Relaxed crystal structures

La2Rh4Pb3 (Cmce), relaxed in r2SCAN+rVV10:
{"group": "Cmce", "cell": {"a": 6.245, "b": 17.344, "c": 7.114}, "sites": [["La", "8f", 0, 0.1027, 0.4213], ["Rh", "8e", 0.25, 0.4222, 0.25], ["Rh", "8f", 0, 0.1624, 0.0328], ["Pb", "4a", 0, 0, 0], ["Pb", "8e", 0.25, 0.264, 0.25]]}

Pb4Ru4O13 (F-43m), relaxed in r2SCAN+rVV10:
{"group": "F-43m", "cell": {"a": 10.253}, "sites": [["Pb", "16e", 0.8775, 0.8775, 0.8775], ["Ru", "16e", 0.3751, 0.3751, 0.3751], ["O", "24f", 0.3048, 0, 0], ["O", "24g", 0.45, 0.25, 0.25], ["O", "4d", 0.75, 0.75, 0.75]]}

Pb2(BF4)F3 (R-3m), relaxed in r2SCAN+rVV10:
{"group": "R-3m", "cell": {"a": 8.085, "c": 19.174}, "sites": [["Pb", "3a", 0, 0, 0], ["Pb", "9e", 0.5, 0, 0], ["B", "6c", 0, 0, 0.2055], ["F", "6c", 0, 0, 0.1341], ["F", "18h", 0.1768, 0.8232, 0.0422], ["F", "18h", 0.9063, 0.0937, 0.2328]]}

Pb2(BF4)F3 (P-1), relaxed in r2SCAN+rVV10:
{"group": "P-1", "cell": {"a": 4.336, "b": 7.323, "c": 9.858, "alpha": 99.75, "beta": 85.29, "gamma": 67.54}, "sites": [["Pb", "2i", 0.1172, 0.7482, 0.0683], ["Pb", "2i", 0.2892, 0.2316, 0.2793], ["B", "2i", 0.3232, 0.7119, 0.3915], ["F", "2i", 0.8747, 0.1404, 0.1588], ["F", "2i", 0.5338, 0.9065, 0.1428], ["F", "2i", 0.2145, 0.3923, 0.0922], ["F", "2i", 0.068, 0.8476, 0.3331], ["F", "2i", 0.1782, 0.6137, 0.4704], ["F", "2i", 0.4676, 0.8179, 0.4741], ["F", "2i", 0.5644, 0.5638, 0.2816]]}

Pb2(BF4)F3 (P-1), relaxed in r2SCAN+rVV10:
{"group": "P-1", "cell": {"a": 7.27, "b": 8.544, "c": 9.739, "alpha": 78.19, "beta": 77.11, "gamma": 73.07}, "sites": [["Pb", "2i", 0.2339, 0.0013, 0.2329], ["Pb", "2i", 0.2372, 0.5011, 0.2316], ["Pb", "2i", 0.2414, 0.1813, 0.5925], ["Pb", "2i", 0.2497, 0.6746, 0.5873], ["B", "2i", 0.2194, 0.3586, 0.891], ["B", "2i", 0.2936, 0.8508, 0.9], ["F", "2i", 0.0598, 0.4651, 0.6253], ["F", "2i", 0.0688, 0.9549, 0.6243], ["F", "2i", 0.0839, 0.2793, 0.8738], ["F", "2i", 0.0978, 0.9042, 0.8907], ["F", "2i", 0.1372, 0.5298, 0.8789], ["F", "2i", 0.1643, 0.7414, 0.3502], ["F", "2i", 0.1802, 0.2365, 0.3514], ["F", "2i", 0.2738, 0.2979, 0.0252], ["F", "2i", 0.3166, 0.771, 0.0382], ["F", "2i", 0.377, 0.9863, 0.8671], ["F", "2i", 0.3856, 0.3282, 0.7823], ["F", "2i", 0.3885, 0.4176, 0.4379], ["F", "2i", 0.3958, 0.7411, 0.801], ["F", "2i", 0.3978, 0.9088, 0.4315]]}

Pb2LaCl2F5 (I4/mmm), relaxed in r2SCAN+rVV10:
{"group": "I4/mmm", "cell": {"a": 3.98, "c": 21.198}, "sites": [["La", "2a", 0, 0, 0], ["Pb", "4e", 0, 0, 0.354], ["Cl", "4e", 0, 0, 0.198], ["F", "8g", 0, 0.5, 0.0754], ["F", "2b", 0, 0, 0.5]]}

Pb2LaCl2F5 (Cmcm), relaxed in r2SCAN+rVV10:
{"group": "Cmcm", "cell": {"a": 21.236, "b": 5.676, "c": 5.623}, "sites": [["Pb", "8g", 0.1467, 0.2467, 0.25], ["La", "4c", 0, 0.7325, 0.25], ["Cl", "8g", 0.1987, 0.741, 0.25], ["F", "4c", 0, 0.3103, 0.25], ["F", "8e", 0.069, 0, 0], ["F", "8e", 0.4175, 0, 0]]}

Pb2LaCl2F5 (C2/m), relaxed in r2SCAN+rVV10:
{"group": "C2/m", "cell": {"a": 5.681, "b": 21.123, "c": 5.681, "beta": 90.28}, "sites": [["Pb", "8j", 0.2468, 0.147, 0.2532], ["La", "4i", 0.266, 0, 0.766], ["Cl", "8j", 0.2455, 0.3011, 0.2474], ["F", "4g", 0, 0.0742, 0], ["F", "4g", 0, 0.4113, 0], ["F", "4h", 0, 0.0664, 0.5], ["F", "4h", 0, 0.4257, 0.5], ["F", "4i", 0.306, 0, 0.1943]]}

PbBrF (P4/nmm), relaxed in r2SCAN+rVV10:
{"group": "P4/nmm", "origin": 2, "cell": {"a": 4.17, "c": 7.556}, "sites": [["Pb", "2c", 0.25, 0.25, 0.1918], ["F", "2a", 0.75, 0.25, 0], ["Br", "2c", 0.25, 0.25, 0.6504]]}

Pb2AcBr2F5 (C2/m), relaxed in r2SCAN+rVV10:
{"group": "C2/m", "cell": {"a": 5.812, "b": 22.045, "c": 5.812, "beta": 90.17}, "sites": [["Pb", "8j", 0.248, 0.1406, 0.252], ["Ac", "4i", 0.2621, 0, 0.762], ["Br", "8j", 0.2474, 0.3029, 0.2483], ["F", "4g", 0, 0.0737, 0], ["F", "4g", 0, 0.4173, 0], ["F", "4h", 0, 0.0676, 0.5], ["F", "4h", 0, 0.4262, 0.5], ["F", "4i", 0.2892, 0, 0.2111]]}

Pb2AcIBrF5 (C2), relaxed in r2SCAN+rVV10:
{"group": "C2", "cell": {"a": 5.83, "b": 23.455, "c": 5.829, "beta": 90.2}, "sites": [["Pb", "4c", 0.2482, 0.1324, 0.2518], ["Pb", "4c", 0.2471, 0.8688, 0.2529], ["Ac", "4c", 0.2628, 0.0007, 0.7628], ["I", "4c", 0.2466, 0.2994, 0.247], ["Br", "4c", 0.2477, 0.6848, 0.2487], ["F", "2a", 0, 0.0689, 0], ["F", "2a", 0, 0.931, 0], ["F", "2a", 0, 0.4214, 0], ["F", "2a", 0, 0.578, 0], ["F", "2b", 0, 0.0631, 0.5], ["F", "2b", 0, 0.9372, 0.5], ["F", "2b", 0, 0.431, 0.5], ["F", "2b", 0, 0.569, 0.5], ["F", "4c", 0.292, -0.0001, 0.2082]]}

Pb2AcIClF5 (C2), relaxed in r2SCAN+rVV10:
{"group": "C2", "cell": {"a": 5.793, "b": 22.979, "c": 5.793, "beta": 90.15}, "sites": [["Pb", "4c", 0.2487, 0.1361, 0.2515], ["Pb", "4c", 0.247, 0.8653, 0.253], ["Ac", "4c", 0.2617, 0.0008, 0.7617], ["I", "4c", 0.2467, 0.2929, 0.2465], ["Cl", "4c", 0.2494, 0.6792, 0.2509], ["F", "2a", 0, 0.0702, 0], ["F", "2a", 0, 0.928, 0], ["F", "2a", 0, 0.4188, 0], ["F", "2a", 0, 0.5784, 0], ["F", "2b", 0, 0.0645, 0.5], ["F", "2b", 0, 0.9343, 0.5], ["F", "2b", 0, 0.428, 0.5], ["F", "2b", 0, 0.5702, 0.5], ["F", "4c", 0.2887, -0.0014, 0.2113]]}

Pb2AcBr2F5 (C2/m), relaxed in r2SCAN:
{"group": "C2/m", "cell": {"a": 5.829, "b": 22.585, "c": 5.829, "beta": 90.22}, "sites": [["Pb", "8j", 0.2488, 0.1386, 0.2513], ["Ac", "4i", 0.2626, 0, 0.7626], ["Br", "8j", 0.2471, 0.3049, 0.2481], ["F", "4g", 0, 0.0724, 0], ["F", "4g", 0, 0.4174, 0], ["F", "4h", 0, 0.0659, 0.5], ["F", "4h", 0, 0.4275, 0.5], ["F", "4i", 0.2949, 0, 0.2053]]}

Pb2AcBr2F5 (P63/mmc), relaxed in r2SCAN+rVV10:
{"group": "P6_3/mmc", "cell": {"a": 4.266, "c": 27.43}, "sites": [["Ac", "2b", 0, 0, 0.25], ["Pb", "4f", "1/3", "2/3", 0.1185], ["Br", "4f", "1/3", "2/3", 0.9448], ["F", "2d", "1/3", "2/3", 0.75], ["F", "4f", "1/3", "2/3", 0.2056], ["F", "4e", 0, 0, 0.155]]}

Pb2AcBr2F5 (P4/nmm), relaxed in r2SCAN+rVV10:
{"group": "P4/nmm", "origin": 2, "cell": {"a": 4.117, "c": 21.799}, "sites": [["Ac", "2c", 0.25, 0.25, 0.072], ["Pb", "2c", 0.25, 0.25, 0.7872], ["Pb", "2c", 0.25, 0.25, 0.4325], ["Br", "2c", 0.25, 0.25, 0.2693], ["Br", "2c", 0.25, 0.25, 0.624], ["F", "2a", 0.75, 0.25, 0], ["F", "2b", 0.75, 0.25, 0.5], ["F", "2c", 0.25, 0.25, 0.9293], ["F", "4f", 0.75, 0.25, 0.1465]]}
